Relaxed structures: Pm-3m HoTl(100) on Fm-3m MgO(100)

5 cells of HoTl(100) on 8 of MgO(100), with [02-1] along [001]; the film is strained by +0.3% and +0.3% in the plane and −0.5% along its normal. The learned potential PET-MAD placed the film on the substrate, for up to three pairs of terminations. DFT then relaxed up to 6 Å on each side of the interface, with the rest of the substrate held and the rest of the film rigid, and the same atoms of each slab alone.

The strained slab of Pm-3m HoTl(100) alone (20 Ho and 20 Tl atoms), relaxed in r2SCAN+rVV10:
40
Lattice="5.9181 5.9181 0 -5.9181 5.9181 0 0 0 26.88" pbc="T T F"
Ho 2.752 3.236 7.131
Ho -0.8 4.42 7.131
Ho -4.35 5.602 7.131
Ho 3.935 6.787 7.13
Ho 0.383 7.971 7.131
Tl 0.385 2.052 8.79
Tl -3.167 3.236 8.79
Tl 1.568 5.604 8.789
Tl -1.984 6.787 8.79
Tl -0.799 10.338 8.79
Ho 2.751 3.237 10.747
Ho -0.799 4.42 10.747
Ho -4.35 5.604 10.748
Ho 3.935 6.787 10.747
Ho 0.384 7.971 10.747
Tl 0.385 2.053 12.592
Tl -3.166 3.237 12.592
Tl 1.568 5.604 12.592
Tl -1.983 6.788 12.592
Tl -0.799 10.338 12.592
Ho 2.752 3.237 14.448
Ho -0.799 4.42 14.448
Ho -4.35 5.604 14.448
Ho 3.935 6.788 14.448
Ho 0.385 7.971 14.448
Tl 0.39 2.057 16.381
Tl -3.161 3.24 16.381
Tl 1.573 5.608 16.381
Tl -1.977 6.791 16.381
Tl -0.794 10.342 16.381
Ho 2.752 3.237 18.226
Ho -0.799 4.42 18.226
Ho -4.35 5.604 18.226
Ho 3.936 6.788 18.226
Ho 0.385 7.971 18.226
Tl 0.387 2.051 19.947
Tl -3.164 3.234 19.947
Tl 1.57 5.602 19.947
Tl -1.98 6.785 19.947
Tl -0.797 10.336 19.947

The interface (20 Ho, 72 Mg, 72 O and 20 Tl atoms), relaxed in r2SCAN+rVV10:
184
Lattice="5.9181 5.9181 0 -5.9181 5.9181 0 0 0 46.08" pbc="T T F"
O 1.477 1.479 6.605
Mg -0.003 2.959 6.621
Mg 2.956 2.959 6.621
O -1.482 4.438 6.605
O 1.477 4.438 6.605
O 4.436 4.438 6.605
Mg -2.962 5.918 6.621
Mg -0.003 5.918 6.621
Mg 2.956 5.918 6.621
Mg 5.915 5.918 6.621
O -1.482 7.397 6.605
O 1.477 7.398 6.605
O 4.436 7.397 6.605
Mg -0.003 8.877 6.621
Mg 2.956 8.877 6.621
O 1.477 10.357 6.605
Mg 1.477 1.479 8.709
O -0.003 2.958 8.728
O 2.956 2.959 8.728
Mg -1.482 4.439 8.709
Mg 1.477 4.439 8.709
Mg 4.436 4.439 8.709
O -2.962 5.918 8.728
O -0.003 5.918 8.728
O 2.956 5.918 8.728
O 5.915 5.918 8.728
Mg -1.482 7.397 8.709
Mg 1.477 7.397 8.709
Mg 4.436 7.397 8.709
O -0.003 8.877 8.728
O 2.956 8.877 8.728
Mg 1.477 10.357 8.709
O 1.478 1.479 10.821
Mg -0.002 2.959 10.803
Mg 2.957 2.959 10.803
O -1.481 4.438 10.821
O 1.478 4.438 10.821
O 4.437 4.438 10.821
Mg -2.961 5.918 10.803
Mg -0.002 5.918 10.803
Mg 2.957 5.918 10.803
Mg 5.916 5.918 10.803
O -1.481 7.397 10.821
O 1.478 7.397 10.821
O 4.437 7.397 10.821
Mg -0.002 8.877 10.803
Mg 2.957 8.877 10.803
O 1.478 10.356 10.821
O 0 0 12.903
Mg -1.48 1.48 12.903
Mg 1.48 1.48 12.903
O -2.959 2.959 12.903
O 0 2.959 12.903
O 2.959 2.959 12.903
Mg -4.439 4.439 12.903
Mg -1.48 4.439 12.903
Mg 1.479 4.439 12.903
Mg 4.439 4.439 12.903
O -2.959 5.918 12.903
O 0 5.918 12.903
O 2.959 5.918 12.903
Mg -1.48 7.398 12.903
Mg 1.479 7.398 12.903
O 0 8.877 12.903
Mg 0 0 14.996
O -1.48 1.48 14.996
O 1.48 1.48 14.996
Mg -2.959 2.959 14.996
Mg 0 2.959 14.996
Mg 2.959 2.959 14.996
O -4.439 4.439 14.996
O -1.48 4.439 14.996
O 1.479 4.439 14.996
O 4.439 4.439 14.996
Mg -2.959 5.918 14.996
Mg 0 5.918 14.996
Mg 2.959 5.918 14.996
O -1.48 7.398 14.996
O 1.479 7.398 14.996
Mg 0 8.877 14.996
O 0 0 17.088
Mg -1.48 1.48 17.088
Mg 1.48 1.48 17.088
O -2.959 2.959 17.088
O 0 2.959 17.088
O 2.959 2.959 17.088
Mg -4.439 4.439 17.088
Mg -1.48 4.439 17.088
Mg 1.479 4.439 17.088
Mg 4.439 4.439 17.088
O -2.959 5.918 17.088
O 0 5.918 17.088
O 2.959 5.918 17.088
Mg -1.48 7.398 17.088
Mg 1.479 7.398 17.088
O 0 8.877 17.088
Mg 0 0 19.19
O -1.478 1.479 19.187
O 1.48 1.481 19.191
Mg -2.96 2.959 19.187
Mg 0.001 2.96 19.189
Mg 2.959 2.959 19.192
O -1.48 4.44 19.188
O 1.481 4.438 19.191
Mg -2.961 5.92 19.19
Mg -0.001 5.918 19.19
Mg 2.96 5.916 19.189
O -1.482 7.398 19.191
O 1.478 7.396 19.189
Mg -0.002 8.876 19.19
O -1.48 10.355 19.191
O 1.477 10.357 19.189
O 0 -0.001 21.289
Mg -1.477 1.479 21.287
Mg 1.478 1.483 21.297
O 0.006 2.963 21.286
Mg -1.481 4.441 21.289
Mg 1.483 4.441 21.297
O -2.962 5.926 21.292
O -0.003 5.92 21.291
O 2.963 5.91 21.288
Mg -1.483 7.396 21.298
Mg 1.478 7.394 21.29
O -2.956 8.876 21.31
O -0.01 8.872 21.294
O 2.957 8.877 21.273
Mg -1.477 10.354 21.298
Mg 1.476 10.357 21.291
Mg 0.001 0.008 23.389
O -1.479 1.48 23.38
O 1.469 1.488 23.433
Mg -0.022 2.972 23.38
Mg 2.953 2.963 23.419
O -1.483 4.439 23.384
O 1.486 4.448 23.426
Mg -2.974 5.894 23.39
Mg 0.003 5.912 23.391
Mg 2.971 5.938 23.384
O 1.479 7.395 23.385
Mg 0.022 8.866 23.393
Mg 2.958 8.872 23.354
O -1.468 10.351 23.445
O 1.477 10.356 23.386
O -1.488 7.386 23.458
Tl 0.668 1.964 26.422
Tl 1.823 5.455 26.428
Tl -1.737 6.749 26.359
Tl -0.633 10.233 26.374
Tl -2.893 3.133 26.507
Ho -0.543 4.351 28.115
Ho -4.112 5.507 28.085
Ho 4.195 6.671 28.114
Ho 0.622 7.878 28.088
Ho 2.997 3.121 28.177
Tl 0.621 1.945 29.999
Tl -2.918 3.138 29.986
Tl 1.811 5.521 29.998
Tl -1.731 6.68 29.998
Tl -0.539 10.24 29.995
Ho 2.999 3.137 31.887
Ho -0.552 4.321 31.887
Ho -4.103 5.504 31.887
Ho 4.183 6.688 31.887
Ho 0.632 7.872 31.887
Tl 0.632 1.953 33.743
Tl -2.919 3.137 33.743
Tl 1.815 5.504 33.743
Tl -1.735 6.688 33.743
Tl -0.552 10.239 33.743
Ho 2.996 3.135 35.626
Ho -0.554 4.319 35.626
Ho -4.105 5.503 35.626
Ho 4.18 6.686 35.626
Ho 0.629 7.87 35.626
Tl 0.629 1.95 37.639
Tl -2.922 3.134 37.639
Tl 1.813 5.501 37.639
Tl -1.738 6.685 37.639
Tl -0.555 10.236 37.639
Ho 2.992 3.127 39.379
Ho -0.559 4.311 39.379
Ho -4.109 5.494 39.379
Ho 4.176 6.678 39.379
Ho 0.625 7.862 39.379

The strained slab of Pm-3m HoTl(100) alone (20 Ho and 20 Tl atoms), relaxed in r2SCAN+rVV10:
40
Lattice="5.9181 5.9181 0 -5.9181 5.9181 0 0 0 26.88" pbc="T T F"
Tl 0.625 1.966 6.994
Tl -2.897 3.124 6.986
Tl 1.824 5.492 7
Tl -1.73 6.687 6.987
Tl -0.571 10.232 6.984
Ho 2.996 3.124 8.697
Ho -0.55 4.329 8.695
Ho -4.107 5.498 8.665
Ho 4.188 6.681 8.692
Ho 0.642 7.873 8.677
Tl 0.633 1.948 10.568
Tl -2.917 3.137 10.565
Tl 1.819 5.504 10.569
Tl -1.735 6.685 10.566
Tl -0.547 10.233 10.565
Ho 3.001 3.134 12.458
Ho -0.55 4.318 12.458
Ho -4.101 5.502 12.458
Ho 4.184 6.685 12.458
Ho 0.633 7.869 12.458
Tl 0.633 1.951 14.314
Tl -2.917 3.134 14.314
Tl 1.817 5.502 14.314
Tl -1.734 6.685 14.314
Tl -0.55 10.236 14.314
Ho 2.998 3.133 16.197
Ho -0.553 4.316 16.197
Ho -4.103 5.5 16.197
Ho 4.182 6.684 16.197
Ho 0.631 7.867 16.197
Tl 0.631 1.948 18.21
Tl -2.92 3.131 18.21
Tl 1.814 5.499 18.21
Tl -1.736 6.682 18.21
Tl -0.553 10.233 18.21
Ho 2.994 3.124 19.95
Ho -0.557 4.308 19.95
Ho -4.108 5.492 19.95
Ho 4.178 6.675 19.95
Ho 0.627 7.859 19.95
